Relaxed structures from a DFT study of Ga on In's site at the antiphase boundary on (110) in InAs (F-43m)

They can include metastable forms and reference structures, such as a clean host or a free molecule. Learned potentials proposed many of the starting structures, and made any amorphous part.

A guest at one site (As64GaIn63), relaxed in r2SCAN:
128
Lattice="8.6396 -6.1091 0 8.6396 6.1091 0 0 0 34.6394" pbc="T T T"
As 4.326 -1.237 1.023
As 8.64 -1.244 1.02
As 12.954 -1.237 1.023
As 8.64 4.869 1.045
In 6.479 -2.773 1.088
In 10.801 -2.773 1.089
In 6.477 3.345 1.094
In 10.803 3.345 1.094
In 8.64 -5.828 3.208
As 6.475 -4.31 3.25
As 10.806 -4.31 3.25
In 4.341 0.288 3.181
In 8.64 0.291 3.167
In 12.94 0.288 3.181
As 6.493 1.834 3.271
As 10.787 1.834 3.271
As 4.344 -1.247 5.326
As 8.64 -1.23 5.32
As 12.936 -1.247 5.326
In 6.504 -2.78 5.417
In 10.776 -2.78 5.417
In 6.492 3.397 5.431
In 10.788 3.397 5.43
As 8.64 4.966 5.445
As 6.584 -4.477 7.526
As 10.697 -4.477 7.526
As 6.463 1.721 7.532
As 10.818 1.721 7.531
Ga 8.641 -5.944 7.563
In 4.294 0.135 7.576
In 8.641 0.148 7.578
In 12.987 0.135 7.577
In 8.64 4.533 9.549
In 4.336 -1.699 9.642
In 12.943 -1.699 9.642
As 6.502 -3.288 9.679
As 10.778 -3.289 9.679
In 8.64 -1.68 9.655
As 6.505 2.893 9.685
As 10.775 2.892 9.685
In 2.163 1.201 11.829
In 6.492 1.233 11.817
In 10.789 1.233 11.817
In 15.118 1.202 11.829
As 4.339 -0.304 11.897
As 8.64 -0.302 11.912
As 12.942 -0.304 11.896
As 8.64 5.798 11.881
As 6.479 -3.345 13.981
As 10.801 -3.345 13.981
As 6.476 2.774 13.983
As 10.805 2.774 13.983
In 4.327 -1.807 14.064
In 8.64 -1.819 14.069
In 12.954 -1.807 14.064
In 8.64 4.292 14.05
In 6.481 1.245 16.15
In 10.8 1.245 16.15
As 4.322 -0.284 16.221
As 8.64 -0.285 16.219
As 12.959 -0.284 16.221
In 2.16 1.242 16.151
In 15.12 1.242 16.151
As 8.64 5.822 16.207
As 6.481 -3.34 18.316
As 10.799 -3.34 18.316
As 6.481 2.77 18.316
As 10.8 2.77 18.316
In 4.321 -1.812 18.386
In 8.64 -1.81 18.386
In 12.959 -1.812 18.386
In 8.64 4.299 18.378
In 2.16 1.239 20.468
In 6.481 1.24 20.469
In 10.8 1.24 20.469
In 15.12 1.239 20.468
As 4.321 -0.287 20.555
As 8.64 -0.287 20.556
As 12.96 -0.287 20.555
As 8.64 5.821 20.551
As 6.481 -3.361 22.631
As 10.8 -3.361 22.631
As 6.48 2.749 22.631
As 10.8 2.749 22.631
In 4.321 -1.841 22.714
In 8.64 -1.841 22.714
In 12.96 -1.841 22.714
In 8.64 4.269 22.713
As 4.321 -0.196 24.851
As 8.64 -0.196 24.851
As 12.96 -0.196 24.851
In 2.161 1.383 24.898
In 6.48 1.384 24.898
In 10.8 1.384 24.898
In 15.12 1.383 24.898
As 8.64 5.912 24.852
In 6.481 -2.908 26.983
In 10.8 -2.908 26.983
As 4.321 -1.329 27.031
As 8.64 -1.328 27.031
As 12.96 -1.329 27.031
In 6.48 3.201 26.984
In 10.8 3.201 26.984
As 8.64 4.78 27.032
In 8.64 -5.795 29.173
In 4.321 0.316 29.168
In 8.64 0.317 29.167
In 12.959 0.316 29.168
As 6.481 -4.274 29.25
As 10.8 -4.274 29.25
As 6.48 1.837 29.252
As 10.8 1.837 29.252
As 4.322 -1.239 31.326
As 8.64 -1.237 31.326
As 12.959 -1.239 31.326
As 8.64 4.873 31.337
In 6.482 -2.766 31.412
In 10.799 -2.766 31.412
In 6.481 3.345 31.415
In 10.8 3.345 31.415
In 8.64 -5.824 33.512
In 4.323 0.286 33.495
In 8.64 0.287 33.497
In 12.958 0.286 33.495
As 6.48 -4.297 33.563
As 10.801 -4.297 33.563
As 6.481 1.817 33.568
As 10.8 1.817 33.568

A guest at one site (As64GaIn63), relaxed in r2SCAN:
128
Lattice="8.6396 -6.1091 0 8.6396 6.1091 0 0 0 34.6394" pbc="T T T"
As 8.633 -1.257 1.023
As 12.967 -1.257 1.023
As 4.31 -1.225 1.036
As 8.652 4.884 1.036
In 6.461 -2.773 1.105
In 10.8 -2.772 1.134
In 6.5 3.336 1.105
In 10.8 3.342 1.087
In 8.654 -5.796 3.19
In 4.306 0.313 3.19
In 8.665 0.252 3.185
In 12.935 0.252 3.186
As 10.8 1.81 3.249
As 6.46 -4.323 3.26
As 6.501 1.786 3.26
As 10.8 -4.229 3.369
As 8.76 -1.315 5.317
As 12.842 -1.315 5.317
As 4.346 -1.238 5.315
As 8.616 4.871 5.315
In 6.523 -2.75 5.396
Ga 10.801 -2.74 5.386
In 6.439 3.359 5.396
In 10.801 3.373 5.396
As 10.8 -4.308 7.399
In 8.668 -5.933 7.547
As 6.47 -4.405 7.512
In 4.293 0.176 7.547
As 6.49 1.704 7.512
As 10.8 1.723 7.523
In 8.66 0.122 7.553
In 12.941 0.121 7.553
As 10.8 -3.249 9.633
In 4.302 -1.651 9.634
In 8.632 -1.68 9.644
In 12.969 -1.68 9.644
In 8.659 4.458 9.633
As 6.459 -3.247 9.678
As 6.503 2.862 9.678
As 10.8 2.857 9.699
In 2.161 1.218 11.791
In 6.488 1.222 11.82
In 10.8 1.207 11.828
In 15.112 1.222 11.82
As 4.324 -0.295 11.905
As 8.639 -0.311 11.908
As 12.962 -0.311 11.908
As 8.636 5.814 11.905
As 6.477 -3.339 13.983
As 10.8 -3.343 13.963
As 6.484 2.77 13.983
As 10.8 2.77 13.981
In 4.32 -1.809 14.066
In 8.641 -1.817 14.071
In 12.96 -1.816 14.071
In 8.641 4.3 14.066
In 2.161 1.246 16.14
As 4.321 -0.282 16.221
As 8.642 -0.285 16.222
As 12.959 -0.285 16.222
In 6.483 1.244 16.151
In 10.8 1.247 16.152
In 15.118 1.244 16.151
As 8.64 5.827 16.22
As 6.48 -3.338 18.318
As 10.8 -3.34 18.312
As 6.481 2.771 18.318
As 10.8 2.772 18.319
In 4.321 -1.809 18.387
In 8.641 -1.81 18.389
In 12.96 -1.81 18.389
In 8.641 4.301 18.388
In 2.161 1.242 20.468
In 6.481 1.242 20.471
In 10.8 1.242 20.472
In 15.119 1.242 20.471
As 4.321 -0.285 20.558
As 8.641 -0.286 20.558
As 12.96 -0.286 20.559
As 8.64 5.824 20.558
As 6.48 -3.359 22.635
As 10.8 -3.36 22.635
As 6.481 2.75 22.635
As 10.8 2.75 22.635
In 4.321 -1.839 22.717
In 8.641 -1.84 22.718
In 12.96 -1.84 22.718
In 8.641 4.27 22.717
As 4.321 -0.195 24.856
As 8.641 -0.196 24.856
As 12.96 -0.196 24.856
In 2.161 1.385 24.904
In 6.481 1.384 24.902
In 10.8 1.384 24.902
In 15.119 1.384 24.902
As 8.64 5.914 24.856
In 6.479 -2.908 26.989
In 10.8 -2.91 26.995
As 4.32 -1.327 27.036
As 8.64 -1.329 27.035
As 12.96 -1.329 27.035
In 6.482 3.201 26.989
In 10.8 3.202 26.988
As 8.641 4.782 27.036
In 8.641 -5.792 29.174
In 4.32 0.317 29.174
In 8.641 0.315 29.173
In 12.959 0.315 29.173
As 6.479 -4.274 29.256
As 10.8 -4.272 29.266
As 6.482 1.835 29.256
As 10.8 1.836 29.256
As 4.32 -1.236 31.334
As 8.64 -1.242 31.331
As 12.96 -1.242 31.331
As 8.641 4.873 31.334
In 6.478 -2.766 31.419
In 10.8 -2.768 31.436
In 6.483 3.343 31.419
In 10.8 3.343 31.419
In 8.639 -5.819 33.504
In 4.322 0.29 33.504
In 8.639 0.279 33.501
In 12.961 0.279 33.501
As 6.475 -4.294 33.573
As 10.8 -4.294 33.597
As 6.486 1.816 33.573
As 10.8 1.807 33.569

A guest at one site (As64GaIn63), relaxed in r2SCAN:
128
Lattice="8.6396 -6.1091 0 8.6396 6.1091 0 0 0 34.6394" pbc="T T T"
As 4.341 -1.263 1.023
As 12.94 -1.263 1.023
As 8.64 -1.245 1.01
In 6.503 -2.801 1.102
In 10.777 -2.801 1.102
In 6.497 3.374 1.111
In 10.784 3.374 1.111
As 8.64 4.953 1.139
Ga 8.641 -5.823 3.166
As 6.596 -4.388 3.24
As 10.685 -4.388 3.24
In 4.286 0.283 3.157
In 8.641 0.291 3.154
In 12.995 0.283 3.157
As 6.462 1.806 3.244
As 10.819 1.806 3.244
As 8.641 4.965 5.192
As 4.343 -1.247 5.299
As 8.641 -1.223 5.309
As 12.937 -1.247 5.298
In 6.507 -2.775 5.368
In 10.774 -2.776 5.369
In 6.496 3.402 5.364
In 10.785 3.402 5.365
In 8.64 -5.974 7.517
As 6.475 -4.401 7.513
As 10.806 -4.401 7.514
As 6.493 1.747 7.501
As 10.788 1.746 7.502
In 4.344 0.145 7.553
In 12.937 0.145 7.552
In 8.64 0.153 7.569
In 4.329 -1.669 9.643
In 8.64 -1.678 9.642
In 12.953 -1.669 9.643
In 8.64 4.436 9.62
As 6.481 -3.26 9.688
As 10.8 -3.259 9.687
As 6.478 2.863 9.688
As 10.803 2.864 9.688
In 2.161 1.21 11.827
In 6.481 1.213 11.824
In 10.8 1.213 11.824
In 15.12 1.209 11.827
As 4.322 -0.308 11.911
As 8.641 -0.309 11.908
As 12.958 -0.308 11.911
As 8.641 5.799 11.893
As 6.482 -3.345 13.985
As 10.799 -3.345 13.985
As 6.481 2.765 13.984
As 10.8 2.765 13.984
In 4.321 -1.818 14.073
In 8.641 -1.816 14.072
In 12.959 -1.818 14.073
In 8.641 4.293 14.061
As 4.321 -0.288 16.225
As 8.64 -0.288 16.226
As 12.96 -0.288 16.225
In 2.16 1.24 16.155
In 6.481 1.241 16.154
In 10.8 1.241 16.154
In 15.121 1.24 16.155
As 8.64 5.819 16.219
As 6.481 -3.343 18.321
As 10.8 -3.343 18.321
As 6.48 2.767 18.321
As 10.801 2.768 18.321
In 4.321 -1.813 18.392
In 8.64 -1.814 18.392
In 12.96 -1.813 18.392
In 8.64 4.296 18.389
In 2.161 1.238 20.475
In 6.481 1.239 20.475
In 10.8 1.239 20.475
In 15.12 1.238 20.475
As 4.321 -0.288 20.562
As 8.641 -0.288 20.562
As 12.96 -0.288 20.562
As 8.641 5.819 20.56
As 6.481 -3.362 22.637
As 10.8 -3.362 22.637
As 6.481 2.749 22.638
As 10.801 2.749 22.638
In 4.321 -1.841 22.721
In 8.641 -1.841 22.721
In 12.96 -1.841 22.721
In 8.641 4.269 22.723
As 4.321 -0.195 24.859
As 8.64 -0.195 24.858
As 12.96 -0.195 24.859
In 2.161 1.384 24.906
In 6.48 1.385 24.906
In 10.8 1.385 24.906
In 15.12 1.384 24.906
As 8.64 5.913 24.865
In 6.482 -2.906 26.991
In 10.799 -2.906 26.991
As 4.322 -1.327 27.039
As 8.64 -1.325 27.038
As 12.959 -1.327 27.039
In 6.481 3.203 26.993
In 10.8 3.203 26.992
As 8.64 4.782 27.046
In 8.64 -5.793 29.191
In 4.323 0.32 29.175
In 8.64 0.321 29.176
In 12.958 0.32 29.175
As 6.48 -4.273 29.257
As 10.8 -4.273 29.257
As 6.481 1.842 29.262
As 10.8 1.842 29.262
As 4.326 -1.231 31.336
As 8.64 -1.239 31.331
As 12.954 -1.231 31.336
In 6.479 -2.766 31.419
In 10.801 -2.766 31.419
In 6.478 3.354 31.424
In 10.802 3.354 31.424
As 8.64 4.878 31.361
In 8.64 -5.822 33.541
In 4.341 0.289 33.511
In 8.64 0.294 33.493
In 12.94 0.289 33.511
As 6.473 -4.304 33.566
As 10.808 -4.304 33.566
As 6.493 1.837 33.584
As 10.788 1.837 33.584

A guest at one site (As64GaIn63), relaxed in r2SCAN:
128
Lattice="8.6396 -6.1091 0 8.6396 6.1091 0 0 0 34.6394" pbc="T T T"
As 4.34 -1.252 1.007
As 8.755 -1.335 1.007
As 12.845 -1.335 1.007
As 8.621 4.858 1.007
In 6.515 -2.777 1.076
Ga 10.8 -2.77 1.062
In 6.446 3.332 1.076
In 10.8 3.342 1.078
In 8.657 -5.786 3.121
As 10.8 -4.21 3.103
In 4.303 0.323 3.122
In 8.664 0.254 3.13
In 12.936 0.253 3.13
As 6.459 -4.318 3.227
As 6.502 1.791 3.227
As 10.8 1.81 3.239
In 10.8 -2.745 5.342
As 4.307 -1.197 5.284
As 8.634 -1.233 5.303
As 12.966 -1.233 5.303
As 8.654 4.912 5.284
In 6.46 -2.736 5.369
In 6.501 3.373 5.369
In 10.8 3.378 5.386
As 6.475 -4.377 7.511
As 10.8 -4.386 7.495
As 6.486 1.732 7.511
As 10.8 1.726 7.515
In 8.637 -5.958 7.559
In 8.639 0.146 7.563
In 12.961 0.146 7.562
In 4.324 0.151 7.559
In 4.321 -1.668 9.645
In 8.64 -1.671 9.646
In 12.961 -1.671 9.646
In 8.64 4.441 9.645
As 10.8 -3.25 9.676
As 6.479 -3.25 9.693
As 6.482 2.86 9.693
As 10.8 2.861 9.693
In 2.161 1.217 11.821
In 6.482 1.214 11.83
In 10.8 1.215 11.83
In 15.119 1.214 11.83
As 4.32 -0.304 11.913
As 8.641 -0.307 11.914
As 12.959 -0.307 11.914
As 8.641 5.805 11.913
As 6.48 -3.341 13.989
As 10.8 -3.342 13.985
As 6.481 2.768 13.989
As 10.8 2.768 13.99
In 4.32 -1.814 14.076
In 8.641 -1.815 14.077
In 12.96 -1.815 14.076
In 8.641 4.296 14.075
As 4.321 -0.285 16.229
As 8.641 -0.286 16.23
As 12.96 -0.286 16.23
In 2.161 1.243 16.157
In 6.481 1.244 16.159
In 10.8 1.243 16.159
In 15.12 1.244 16.159
As 8.64 5.824 16.229
As 6.48 -3.34 18.326
As 10.8 -3.341 18.326
As 6.481 2.769 18.326
As 10.8 2.77 18.326
In 4.32 -1.811 18.396
In 8.641 -1.812 18.396
In 12.96 -1.812 18.396
In 8.641 4.298 18.396
In 2.161 1.241 20.482
In 6.481 1.24 20.479
In 10.8 1.24 20.479
In 15.12 1.24 20.479
As 4.321 -0.286 20.566
As 8.641 -0.287 20.566
As 12.96 -0.287 20.566
As 8.64 5.823 20.566
As 6.48 -3.36 22.642
As 10.8 -3.361 22.647
As 6.481 2.749 22.642
As 10.8 2.749 22.641
In 4.321 -1.84 22.726
In 8.641 -1.841 22.725
In 12.96 -1.841 22.725
In 8.641 4.27 22.726
As 4.32 -0.194 24.864
As 8.641 -0.196 24.863
As 12.959 -0.197 24.863
In 2.161 1.386 24.918
In 6.482 1.384 24.91
In 10.8 1.385 24.909
In 15.119 1.384 24.91
As 8.64 5.915 24.864
In 6.478 -2.906 26.994
In 10.8 -2.91 27.011
As 4.32 -1.324 27.044
As 8.64 -1.33 27.042
As 12.961 -1.33 27.042
In 6.483 3.203 26.994
In 10.8 3.203 26.995
As 8.641 4.785 27.044
In 8.638 -5.787 29.181
In 4.323 0.322 29.181
In 8.639 0.313 29.179
In 12.962 0.313 29.179
As 6.475 -4.268 29.263
As 10.8 -4.271 29.285
As 6.486 1.841 29.263
As 10.8 1.832 29.259
As 8.633 -1.251 31.331
As 12.967 -1.251 31.331
As 4.31 -1.219 31.347
As 8.651 4.89 31.347
In 6.461 -2.766 31.431
In 6.5 3.343 31.431
In 10.8 3.349 31.415
In 10.8 -2.765 31.455
In 8.656 -5.794 33.516
In 4.304 0.315 33.516
In 8.664 0.251 33.511
In 12.936 0.251 33.511
As 6.46 -4.32 33.57
As 6.501 1.789 33.57
As 10.8 1.81 33.559
As 10.8 -4.221 33.672
